Relaxed structures from a DFT study of Cu on Ru's site at the antiphase boundary on (112) in RuAl (Pm-3m)

They can include metastable forms and reference structures, such as a clean host or a free molecule. Learned potentials proposed many of the starting structures, and made any amorphous part.

A guest at one site (Al80CuRu79), relaxed in r2SCAN:
160
Lattice="8.4377 0 0 0 10.334 0 0 -1.3438 24.4593" pbc="T T T"
Al 2.109 1.1 0.575
Al 6.328 1.1 0.575
Ru 2.11 3.683 0.578
Ru 6.327 3.683 0.578
Al 2.109 6.267 0.575
Al 6.329 6.267 0.575
Ru 2.11 8.852 0.577
Ru 6.328 8.852 0.577
Ru 0 1.958 1.795
Ru 4.219 1.958 1.794
Al 0 4.543 1.789
Al 4.219 4.542 1.791
Ru 0 7.127 1.794
Ru 4.219 7.126 1.792
Al 0 9.71 1.792
Al 4.219 9.709 1.79
Ru 2.11 0.232 3.012
Ru 6.327 0.232 3.012
Al 2.109 2.816 3.013
Al 6.328 2.816 3.013
Ru 2.11 5.399 3.01
Ru 6.328 5.399 3.01
Al 2.109 7.983 3.012
Al 6.329 7.983 3.012
Al 0 1.095 4.229
Al 4.219 1.095 4.23
Ru 0 3.677 4.226
Ru 4.219 3.676 4.228
Al 0 6.263 4.224
Al 4.219 6.263 4.223
Ru 0 8.844 4.229
Ru 4.219 8.845 4.227
Ru 2.11 1.958 5.449
Ru 6.327 1.958 5.449
Al 2.11 4.541 5.449
Al 6.327 4.541 5.449
Ru 2.108 7.126 5.447
Ru 6.329 7.126 5.447
Al 2.11 9.709 5.45
Al 6.328 9.709 5.45
Ru 4.219 5.412 6.648
Ru 0 0.233 6.656
Ru 4.219 0.241 6.663
Al 0 2.819 6.666
Al 4.219 2.818 6.676
Ru 0 5.409 6.651
Al 0 7.98 6.682
Al 4.219 7.986 6.671
Al 2.114 1.077 7.9
Al 6.323 1.077 7.9
Ru 2.108 3.673 7.881
Ru 6.329 3.673 7.881
Al 2.107 6.243 7.895
Al 6.33 6.243 7.895
Ru 2.108 8.839 7.879
Ru 6.33 8.839 7.879
Al 0 4.536 9.035
Al 4.219 4.536 9.039
Ru 0 1.934 9.118
Ru 4.219 1.95 9.134
Ru 0 7.094 9.15
Ru 4.219 7.112 9.118
Al 0 9.691 9.064
Al 4.219 9.702 9.061
Al 2.085 2.72 10.259
Al 6.352 2.72 10.259
Al 2.113 7.894 10.253
Al 6.325 7.894 10.253
Ru 2.107 0.15 10.452
Ru 6.331 0.15 10.452
Ru 2.124 5.296 10.452
Ru 6.314 5.296 10.452
Cu 0 3.636 11.425
Al 4.219 1.046 11.457
Al 0 1.056 11.466
Ru 4.219 3.627 11.516
Al 0 6.167 11.485
Al 4.219 6.223 11.45
Ru 0 8.807 11.562
Ru 4.219 8.813 11.554
Ru 2.122 4.129 12.835
Ru 6.316 4.129 12.835
Ru 2.106 9.244 12.84
Ru 6.331 9.244 12.84
Al 2.114 1.528 12.932
Al 6.323 1.528 12.932
Al 2.11 6.684 12.954
Al 6.327 6.684 12.954
Ru 0 2.449 13.886
Ru 4.219 2.437 13.934
Ru 0 7.595 13.956
Ru 4.219 7.6 13.956
Al 0 -0.146 14.137
Al 4.219 -0.148 14.137
Al 4.219 5.011 14.132
Al 0 5.008 14.158
Ru 2.111 0.639 15.257
Ru 6.327 0.639 15.257
Al 2.105 3.223 15.321
Al 6.332 3.223 15.321
Ru 2.113 5.814 15.29
Ru 6.325 5.814 15.29
Al 2.107 8.387 15.339
Al 6.331 8.387 15.339
Al 0 1.519 16.463
Al 4.219 1.51 16.489
Ru 0 4.081 16.526
Ru 4.219 4.078 16.517
Al 0 6.676 16.496
Al 4.219 6.674 16.503
Ru 4.219 9.249 16.516
Ru 0 9.255 16.52
Al 2.111 -0.228 17.717
Al 6.327 -0.228 17.717
Ru 2.106 2.347 17.726
Ru 6.332 2.347 17.726
Al 2.112 4.935 17.726
Al 6.325 4.935 17.726
Ru 2.109 7.517 17.74
Ru 6.329 7.517 17.74
Ru 0 0.631 18.936
Ru 4.219 0.629 18.944
Al 0 3.211 18.949
Al 4.219 3.209 18.941
Ru 0 5.797 18.945
Ru 4.219 5.795 18.949
Al 0 8.382 18.947
Al 4.219 8.379 18.945
Ru 2.11 -1.088 20.164
Ru 6.328 -1.088 20.164
Al 2.108 1.492 20.162
Al 6.329 1.492 20.162
Ru 2.111 4.075 20.166
Ru 6.327 4.075 20.166
Al 2.109 6.658 20.167
Al 6.329 6.658 20.167
Al 0 -0.228 21.377
Al 4.219 -0.229 21.381
Ru 0 2.353 21.382
Ru 4.219 2.353 21.38
Al 0 4.937 21.38
Al 4.219 4.937 21.383
Ru 0 7.521 21.38
Ru 4.219 7.522 21.381
Ru 2.109 0.627 22.598
Ru 6.329 0.627 22.598
Al 2.11 3.211 22.602
Al 6.328 3.211 22.602
Ru 2.109 5.795 22.599
Ru 6.329 5.795 22.599
Al 2.109 8.378 22.601
Al 6.328 8.378 22.601
Ru 0 -1.097 23.814
Ru 4.219 -1.098 23.816
Al 0 1.487 23.819
Al 4.219 1.486 23.817
Ru 0 4.07 23.815
Ru 4.219 4.069 23.817
Al 0 6.654 23.818
Al 4.219 6.652 23.817

A guest at one site (Al80CuRu79), relaxed in r2SCAN:
160
Lattice="8.4377 0 0 0 10.334 0 0 -1.3438 24.4593" pbc="T T T"
Al 2.109 1.098 0.576
Al 6.328 1.099 0.572
Ru 2.109 3.685 0.572
Ru 6.328 3.683 0.578
Al 2.109 6.266 0.575
Al 6.328 6.266 0.575
Ru 2.109 8.848 0.578
Ru 6.328 8.848 0.577
Ru 4.221 1.959 1.792
Ru 8.436 1.959 1.792
Al 0.002 4.543 1.79
Al 4.217 4.543 1.79
Ru 4.22 7.125 1.794
Ru 8.436 7.125 1.794
Al 0.001 9.709 1.79
Al 4.218 9.709 1.79
Ru 2.109 0.234 3.012
Ru 6.328 0.234 3.005
Al 2.109 2.823 2.996
Al 6.328 2.817 3.013
Ru 2.109 5.404 3.013
Ru 6.328 5.401 3.012
Al 2.109 7.984 3.012
Al 6.328 7.985 3.012
Al 4.224 1.096 4.226
Al 8.433 1.096 4.226
Ru 0 3.679 4.225
Ru 4.219 3.679 4.225
Al 0.001 6.264 4.232
Al 4.218 6.264 4.232
Ru 0 8.846 4.225
Ru 4.219 8.846 4.225
Ru 2.109 1.972 5.417
Ru 6.328 1.966 5.447
Al 2.109 4.552 5.449
Ru 2.109 7.129 5.446
Ru 6.328 7.129 5.447
Al 6.328 9.718 5.438
Al 6.328 4.543 5.454
Al 2.109 9.714 5.452
Ru 4.22 0.244 6.659
Ru 8.437 0.244 6.659
Al 0.003 2.818 6.672
Al 4.215 2.818 6.672
Ru 4.222 5.403 6.663
Ru 8.434 5.403 6.663
Al 0.012 7.982 6.668
Al 4.207 7.982 6.668
Al 2.109 1.108 7.818
Al 6.328 1.071 7.9
Ru 2.109 3.677 7.877
Ru 6.328 3.659 7.889
Al 6.328 6.233 7.9
Al 2.109 6.251 7.893
Ru 6.328 8.824 7.851
Ru 2.109 8.861 7.91
Al 4.272 9.684 9.023
Al 8.384 9.684 9.023
Ru 0.029 1.922 9.148
Ru 4.19 1.922 9.148
Al 4.22 4.535 9.063
Al 8.436 4.535 9.063
Ru 0 7.118 9.128
Ru 4.219 7.118 9.128
Al 2.109 2.802 10.248
Al 6.328 7.899 10.246
Cu 2.109 0.153 10.312
Al 6.328 2.723 10.257
Al 2.109 7.882 10.259
Ru 6.328 0.15 10.464
Ru 2.109 5.337 10.454
Ru 6.328 5.314 10.465
Al 0.018 1.076 11.482
Al 4.201 1.076 11.482
Al 0.004 6.25 11.457
Al 4.215 6.25 11.457
Ru 0.011 8.872 11.514
Ru 4.208 8.872 11.514
Ru 0.002 3.66 11.558
Ru 4.217 3.66 11.558
Ru 2.109 4.087 12.849
Ru 6.328 4.066 12.846
Ru 6.328 9.224 12.83
Ru 2.109 9.351 12.773
Al 6.328 1.487 12.946
Al 2.109 6.694 12.935
Al 6.328 6.65 12.945
Al 2.109 1.555 13.035
Ru 0.003 7.604 13.918
Ru 4.216 7.604 13.918
Ru 4.228 2.429 13.958
Ru 8.429 2.429 13.958
Al 0 -0.153 14.143
Al 4.219 -0.153 14.143
Al 4.22 5.016 14.141
Al 8.437 5.016 14.141
Ru 2.109 0.635 15.299
Ru 6.328 0.624 15.271
Al 6.328 3.207 15.346
Ru 2.109 5.806 15.26
Ru 6.328 5.797 15.266
Al 2.109 8.391 15.3
Al 6.328 8.372 15.333
Al 2.109 3.217 15.351
Al 4.224 1.5 16.505
Al 8.433 1.5 16.505
Ru -0.001 4.076 16.52
Ru 4.219 4.076 16.52
Al 0.001 6.67 16.488
Al 4.218 6.67 16.488
Ru 0.001 9.234 16.516
Ru 4.218 9.234 16.516
Al 2.109 -0.242 17.732
Al 6.328 -0.242 17.722
Ru 2.109 2.34 17.742
Ru 6.328 2.338 17.742
Al 2.109 4.931 17.72
Al 6.328 4.929 17.723
Ru 2.109 7.508 17.723
Ru 6.328 7.504 17.735
Ru 4.221 0.618 18.948
Ru 8.435 0.618 18.948
Al 0.001 3.203 18.947
Al 4.218 3.203 18.947
Ru 0 5.788 18.945
Ru 4.219 5.788 18.945
Al 0.001 8.369 18.945
Al 4.218 8.369 18.945
Ru 2.109 -1.099 20.169
Ru 6.328 -1.098 20.166
Al 2.109 1.484 20.167
Al 6.328 1.484 20.169
Ru 2.109 4.072 20.166
Ru 6.328 4.071 20.166
Al 2.109 6.654 20.16
Al 6.328 6.652 20.166
Al 0 -0.235 21.382
Al 4.219 -0.235 21.382
Ru 0 2.349 21.381
Ru 4.219 2.349 21.381
Al -0.001 4.933 21.38
Al 4.22 4.933 21.38
Ru 0 7.515 21.382
Ru 4.218 7.515 21.382
Ru 2.109 0.623 22.599
Ru 6.328 0.624 22.599
Al 2.109 3.208 22.599
Al 6.328 3.206 22.602
Ru 2.109 5.791 22.598
Ru 6.328 5.791 22.6
Al 2.109 8.373 22.604
Al 6.328 8.374 22.602
Ru 0 -1.101 23.816
Ru 4.219 -1.101 23.816
Al 4.22 1.483 23.816
Al 8.436 1.483 23.816
Ru 0 4.067 23.815
Ru 4.219 4.067 23.815
Al 0.001 6.65 23.818
Al 4.218 6.65 23.818

A guest at one site (Al80CuRu79), relaxed in r2SCAN:
160
Lattice="8.4377 0 0 0 10.334 0 0 -1.3438 24.4593" pbc="T T T"
Al 2.109 1.1 0.575
Al 6.329 1.1 0.575
Ru 2.111 3.684 0.576
Ru 6.326 3.684 0.576
Al 2.108 6.269 0.576
Al 6.33 6.269 0.576
Ru 2.111 8.851 0.579
Ru 6.327 8.851 0.579
Ru 0 1.964 1.794
Ru 4.219 1.964 1.789
Al 4.219 4.546 1.793
Al 0 4.553 1.777
Ru 0 7.134 1.799
Ru 4.219 7.129 1.799
Al 0 9.714 1.794
Al 4.219 9.714 1.792
Ru 2.109 0.24 3.011
Ru 6.328 0.24 3.011
Al 2.113 2.822 3.011
Al 6.324 2.822 3.011
Ru 2.11 5.407 3.012
Ru 6.328 5.407 3.012
Al 2.108 7.99 3.019
Al 6.33 7.99 3.019
Al 0 1.111 4.233
Al 4.219 1.109 4.219
Ru 0 3.701 4.198
Ru 4.219 3.689 4.228
Al 0 6.282 4.235
Al 4.219 6.269 4.243
Ru 0 8.86 4.233
Ru 4.219 8.856 4.229
Ru 2.112 1.971 5.446
Ru 6.326 1.971 5.446
Al 2.108 4.553 5.454
Al 6.329 4.553 5.454
Ru 2.112 7.134 5.454
Ru 6.325 7.134 5.454
Al 2.096 9.72 5.451
Al 6.341 9.72 5.451
Ru 4.219 0.236 6.633
Al 0 2.86 6.592
Ru 0 0.294 6.699
Al 4.219 2.822 6.675
Ru 0 5.418 6.667
Ru 4.219 5.399 6.675
Al 0 8.005 6.672
Al 4.219 7.983 6.675
Al 2.161 1.071 7.865
Al 6.277 1.071 7.865
Ru 2.071 3.651 7.902
Ru 6.367 3.651 7.902
Al 2.111 6.251 7.899
Al 6.327 6.251 7.899
Ru 2.106 8.857 7.885
Ru 6.332 8.857 7.885
Al 4.219 9.718 9.039
Cu 0 1.951 9.075
Ru 4.219 1.959 9.128
Al 4.219 4.544 9.061
Al 0 4.6 9.064
Ru 0 7.129 9.133
Ru 4.219 7.127 9.127
Al 0 9.672 9.052
Al 2.132 2.752 10.278
Al 6.306 2.752 10.278
Al 2.114 7.912 10.258
Al 6.323 7.912 10.258
Ru 2.086 0.195 10.429
Ru 6.352 0.195 10.429
Ru 2.105 5.327 10.461
Ru 6.332 5.327 10.461
Al 0 1.078 11.486
Al 4.219 1.111 11.456
Ru 0 3.642 11.506
Al 0 6.252 11.462
Al 4.219 6.287 11.45
Ru 0 8.849 11.544
Ru 4.219 8.891 11.537
Ru 4.219 3.707 11.563
Ru 2.101 4.07 12.842
Ru 6.336 4.07 12.842
Ru 2.108 9.242 12.826
Ru 6.33 9.242 12.826
Al 2.109 1.494 12.947
Al 6.329 1.494 12.947
Al 2.11 6.657 12.939
Al 6.327 6.657 12.939
Ru 0 2.417 13.935
Ru 4.219 2.419 13.933
Ru 0 7.579 13.927
Ru 4.219 7.591 13.921
Al 0 -0.169 14.144
Al 4.219 -0.162 14.136
Al 0 4.996 14.145
Al 4.219 5.006 14.138
Ru 2.11 0.618 15.267
Ru 6.328 0.618 15.267
Al 2.108 3.196 15.337
Al 6.329 3.196 15.337
Ru 2.11 5.785 15.264
Ru 6.327 5.785 15.264
Al 2.109 8.364 15.327
Al 6.329 8.364 15.327
Al 0 1.49 16.493
Al 4.219 1.489 16.495
Ru 0 4.062 16.519
Ru 4.219 4.061 16.515
Al 0 6.657 16.492
Al 4.219 6.657 16.49
Ru 0 9.227 16.516
Ru 4.219 9.227 16.513
Al 2.11 -0.249 17.72
Al 6.328 -0.249 17.72
Ru 2.11 2.329 17.735
Ru 6.328 2.329 17.735
Al 2.11 4.919 17.72
Al 6.327 4.919 17.72
Ru 2.11 7.496 17.73
Ru 6.328 7.496 17.73
Ru 0 0.612 18.944
Ru 4.219 0.612 18.946
Al 0 3.195 18.946
Al 4.219 3.195 18.944
Ru 0 5.78 18.944
Ru 4.219 5.78 18.944
Al 0 8.362 18.944
Al 4.219 8.362 18.943
Ru 2.109 -1.102 20.165
Ru 6.328 -1.102 20.165
Al 2.109 1.48 20.165
Al 6.329 1.48 20.165
Ru 2.11 4.066 20.165
Ru 6.328 4.066 20.165
Al 2.11 6.647 20.163
Al 6.328 6.647 20.163
Al 0 -0.238 21.381
Al 4.219 -0.238 21.381
Ru 0 2.345 21.381
Ru 4.219 2.346 21.38
Al 0 4.93 21.378
Al 4.219 4.929 21.381
Ru 0 7.512 21.381
Ru 4.219 7.513 21.381
Ru 2.109 0.621 22.599
Ru 6.329 0.621 22.599
Al 2.111 3.205 22.601
Al 6.327 3.205 22.601
Ru 2.109 5.789 22.599
Ru 6.328 5.789 22.599
Al 2.109 8.371 22.602
Al 6.328 8.371 22.602
Ru 0 -1.101 23.817
Ru 4.219 -1.102 23.816
Al 0 1.483 23.818
Al 4.219 1.483 23.814
Ru 0 4.068 23.812
Ru 4.219 4.067 23.817
Al 4.219 6.65 23.819
Al 0 6.65 23.819

A guest at one site (Al80CuRu79), relaxed in r2SCAN:
160
Lattice="8.4377 0 0 0 10.334 0 0 -1.3438 24.4593" pbc="T T T"
Al 2.154 1.082 0.551
Al 6.283 1.082 0.551
Ru 2.073 3.653 0.598
Ru 6.365 3.653 0.598
Al 2.112 6.258 0.572
Al 6.326 6.258 0.572
Ru 2.11 8.849 0.577
Ru 6.328 8.849 0.577
Cu 0 1.964 1.79
Ru 4.219 1.962 1.794
Al 4.219 4.538 1.788
Al 0 4.592 1.789
Ru 0 7.13 1.793
Ru 4.219 7.13 1.792
Al 0 9.669 1.79
Al 4.219 9.721 1.791
Ru 2.074 0.27 2.989
Ru 6.364 0.27 2.989
Al 2.154 2.842 3.035
Al 6.284 2.842 3.035
Ru 2.111 5.41 3.009
Ru 6.327 5.41 3.009
Al 2.112 8 3.012
Al 6.325 8 3.012
Al 4.219 1.109 4.219
Ru 0 3.658 4.183
Ru 4.219 3.705 4.247
Al 0 6.265 4.227
Al 4.219 6.288 4.224
Ru 0 8.853 4.225
Ru 4.219 8.867 4.22
Al 0 1.087 4.278
Ru 2.11 1.973 5.445
Ru 6.327 1.973 5.445
Al 2.095 4.557 5.443
Al 6.342 4.557 5.443
Ru 2.113 7.143 5.445
Ru 6.325 7.143 5.445
Al 2.109 9.728 5.436
Al 6.329 9.728 5.436
Ru 0 0.248 6.676
Ru 4.219 0.255 6.656
Al 0 2.833 6.66
Al 4.219 2.83 6.676
Ru 0 5.421 6.655
Ru 4.219 5.422 6.653
Al 0 7.995 6.667
Al 4.219 8.003 6.663
Al 2.113 1.101 7.896
Al 6.325 1.101 7.896
Ru 2.11 3.695 7.873
Ru 6.328 3.695 7.873
Al 2.109 6.266 7.894
Al 6.329 6.266 7.894
Ru 2.109 8.863 7.87
Ru 6.328 8.863 7.87
Ru 0 1.97 9.122
Ru 4.219 1.971 9.128
Al 0 4.559 9.056
Al 4.219 4.56 9.056
Ru 0 7.133 9.118
Ru 4.219 7.138 9.122
Al 0 9.721 9.068
Al 4.219 9.727 9.056
Al 2.108 7.919 10.248
Al 6.329 7.919 10.248
Al 2.108 2.753 10.25
Al 6.33 2.753 10.25
Ru 2.11 0.171 10.458
Ru 6.327 0.171 10.458
Ru 2.11 5.338 10.456
Ru 6.328 5.338 10.456
Al 0 6.27 11.448
Al 0 1.103 11.45
Al 4.219 1.102 11.454
Al 4.219 6.27 11.45
Ru 0 3.691 11.554
Ru 4.219 3.692 11.553
Ru 0 8.855 11.555
Ru 4.219 8.857 11.553
Ru 2.109 4.062 12.837
Ru 6.328 4.062 12.837
Ru 2.11 9.229 12.838
Ru 6.328 9.229 12.838
Al 2.109 1.483 12.94
Al 6.329 1.483 12.94
Al 2.109 6.651 12.94
Al 6.329 6.651 12.94
Ru 0 2.414 13.934
Ru 4.219 2.415 13.933
Ru 0 7.581 13.936
Ru 4.219 7.582 13.934
Al 0 -0.168 14.14
Al 4.219 -0.167 14.14
Al 0 5.001 14.138
Al 4.219 5.001 14.14
Ru 2.109 0.613 15.267
Ru 6.329 0.613 15.267
Al 2.111 3.191 15.333
Al 6.327 3.191 15.333
Ru 2.109 5.78 15.267
Ru 6.329 5.78 15.267
Al 2.11 8.358 15.335
Al 6.328 8.358 15.335
Al 0 1.484 16.496
Al 4.219 1.486 16.492
Ru 0 4.057 16.515
Ru 4.219 4.057 16.518
Al 0 6.651 16.496
Al 4.219 6.652 16.494
Ru 0 9.223 16.518
Ru 4.219 9.223 16.519
Al 2.108 -0.253 17.721
Al 6.329 -0.253 17.721
Ru 2.11 2.325 17.734
Ru 6.327 2.325 17.734
Al 2.109 4.915 17.722
Al 6.329 4.915 17.722
Ru 2.111 7.492 17.736
Ru 6.327 7.492 17.736
Ru 0 0.609 18.947
Ru 4.219 0.61 18.942
Al 0 3.196 18.935
Al 4.219 3.192 18.946
Ru 0 5.779 18.949
Ru 4.219 5.776 18.948
Al 0 8.358 18.945
Al 4.219 8.359 18.945
Ru 2.109 -1.106 20.165
Ru 6.329 -1.106 20.165
Al 2.112 1.475 20.165
Al 6.325 1.475 20.165
Ru 2.11 4.06 20.167
Ru 6.328 4.06 20.167
Al 2.108 6.643 20.168
Al 6.329 6.643 20.168
Al 0 -0.238 21.39
Al 4.219 -0.236 21.375
Ru 4.219 2.346 21.383
Ru 0 2.353 21.361
Al 0 4.934 21.384
Al 4.219 4.926 21.388
Ru 0 7.513 21.382
Ru 4.219 7.513 21.382
Ru 2.111 0.62 22.599
Ru 6.327 0.62 22.599
Al 2.108 3.2 22.612
Al 6.33 3.2 22.612
Ru 2.112 5.784 22.599
Ru 6.325 5.784 22.599
Al 2.096 8.37 22.604
Al 6.342 8.37 22.604
Ru 4.219 -1.119 23.795
Al 0 1.503 23.763
Al 4.219 1.478 23.827
Ru 0 4.067 23.816
Ru 4.219 4.053 23.821
Al 4.219 6.635 23.818
Al 0 6.657 23.815
Ru 0 -1.07 23.857

A guest at one site (Al80CuRu79), relaxed in r2SCAN:
160
Lattice="8.4377 0 0 0 10.334 0 0 -1.3438 24.4593" pbc="T T T"
Al 2.109 1.055 0.575
Al 6.328 1.108 0.576
Cu 2.109 3.685 0.575
Ru 6.328 3.684 0.576
Al 2.109 6.313 0.574
Al 6.328 6.259 0.572
Ru 2.109 8.851 0.576
Ru 6.328 8.851 0.576
Ru 0.037 1.993 1.772
Ru 4.182 1.993 1.772
Al 4.264 4.565 1.814
Al 8.393 4.565 1.814
Ru 4.221 7.132 1.791
Ru 8.436 7.132 1.791
Al 4.221 9.723 1.791
Al 8.435 9.723 1.791
Ru 2.109 0.238 3.01
Ru 6.328 0.252 3.004
Al 6.328 2.827 3.002
Ru 2.109 5.375 2.967
Ru 6.328 5.424 3.031
Al 2.109 7.982 3.011
Al 6.328 8.005 3.01
Al 2.109 2.803 3.064
Al 0.001 1.109 4.216
Al 4.218 1.109 4.216
Ru 4.22 3.687 4.225
Ru 8.436 3.687 4.225
Al 0.014 6.273 4.223
Al 4.205 6.273 4.223
Ru 4.222 8.857 4.225
Ru 8.435 8.857 4.225
Ru 6.328 1.97 5.445
Al 2.109 4.555 5.436
Ru 2.109 7.137 5.445
Ru 6.328 7.138 5.444
Al 2.109 9.717 5.443
Al 6.328 9.725 5.437
Ru 2.109 1.963 5.467
Al 6.328 4.553 5.451
Ru -0.001 0.261 6.654
Ru 4.22 0.261 6.654
Al 4.222 2.839 6.67
Al 8.434 2.839 6.67
Ru 0 5.426 6.656
Ru 4.219 5.426 6.656
Al 0.001 8.004 6.667
Al 4.218 8.004 6.667
Al 2.109 1.094 7.908
Al 6.328 1.1 7.897
Ru 2.109 3.695 7.871
Ru 6.328 3.695 7.876
Al 2.109 6.266 7.896
Al 6.328 6.266 7.897
Ru 2.109 8.859 7.87
Ru 6.328 8.863 7.87
Ru -0.001 1.972 9.124
Ru 4.219 1.972 9.124
Al 0.001 4.562 9.056
Al 4.218 4.562 9.056
Ru 4.22 7.139 9.123
Ru 8.437 7.139 9.123
Al 0 9.728 9.056
Al 4.219 9.728 9.056
Al 2.109 7.92 10.249
Al 6.328 7.92 10.25
Al 2.109 2.754 10.251
Al 6.328 2.752 10.253
Ru 2.109 0.17 10.457
Ru 6.328 0.171 10.456
Ru 2.109 5.339 10.457
Ru 6.328 5.339 10.456
Al -0.001 6.271 11.45
Al 4.22 6.271 11.45
Al 0 1.103 11.451
Al 4.219 1.103 11.451
Ru 0 3.692 11.553
Ru 4.219 3.692 11.553
Ru 0 8.858 11.554
Ru 4.219 8.858 11.554
Ru 2.109 4.06 12.837
Ru 6.328 4.061 12.837
Ru 2.109 9.228 12.838
Ru 6.328 9.227 12.837
Al 2.109 1.481 12.941
Al 6.328 1.481 12.941
Al 2.109 6.649 12.938
Al 6.328 6.648 12.94
Ru 0 2.413 13.934
Ru 4.219 2.413 13.934
Ru 0 7.58 13.933
Ru 4.219 7.58 13.933
Al 0 -0.168 14.14
Al 4.219 -0.168 14.14
Al 0 4.999 14.139
Al 4.219 4.999 14.139
Ru 2.109 0.612 15.268
Ru 6.328 0.611 15.268
Al 2.109 3.19 15.335
Al 6.328 3.19 15.332
Ru 2.109 5.782 15.266
Ru 6.328 5.779 15.267
Al 2.109 8.357 15.335
Al 6.328 8.357 15.335
Al 0 1.484 16.494
Al 4.219 1.484 16.494
Ru -0.001 4.056 16.517
Ru 4.219 4.056 16.517
Al 0 6.652 16.495
Al 4.219 6.652 16.495
Ru 4.22 9.222 16.518
Ru 8.437 9.222 16.518
Al 2.109 -0.254 17.721
Al 6.328 -0.252 17.721
Ru 2.109 2.324 17.737
Ru 6.328 2.325 17.732
Al 2.109 4.918 17.711
Al 6.328 4.914 17.72
Ru 2.109 7.494 17.738
Ru 6.328 7.491 17.738
Ru 0.001 0.608 18.945
Ru 4.218 0.608 18.945
Al 4.221 3.19 18.945
Al 8.435 3.19 18.945
Ru 4.22 5.774 18.947
Ru 8.437 5.774 18.947
Al 0.001 8.359 18.948
Al 4.217 8.359 18.948
Ru 2.109 4.073 20.145
Ru 2.109 -1.101 20.167
Ru 6.328 -1.101 20.166
Al 2.109 1.48 20.175
Al 6.328 1.482 20.159
Ru 6.328 4.066 20.166
Al 6.328 6.644 20.173
Al 2.109 6.652 20.168
Al 0.013 -0.24 21.383
Al 4.206 -0.24 21.383
Ru 4.221 2.344 21.381
Ru 8.436 2.344 21.381
Al 0.001 4.924 21.391
Al 4.217 4.924 21.391
Ru 4.222 7.508 21.382
Ru 8.435 7.508 21.382
Al 2.109 3.224 22.547
Ru 6.328 0.603 22.578
Ru 2.109 0.652 22.641
Al 6.328 3.2 22.61
Ru 2.109 5.789 22.599
Ru 6.328 5.775 22.604
Al 2.109 8.378 22.6
Al 6.328 8.356 22.602
Ru 4.22 -1.103 23.816
Ru 8.437 -1.103 23.816
Al 4.264 1.464 23.793
Al 8.393 1.464 23.793
Ru 0.037 4.035 23.836
Ru 4.182 4.035 23.836
Al 4.221 6.64 23.815
Al 8.436 6.64 23.815
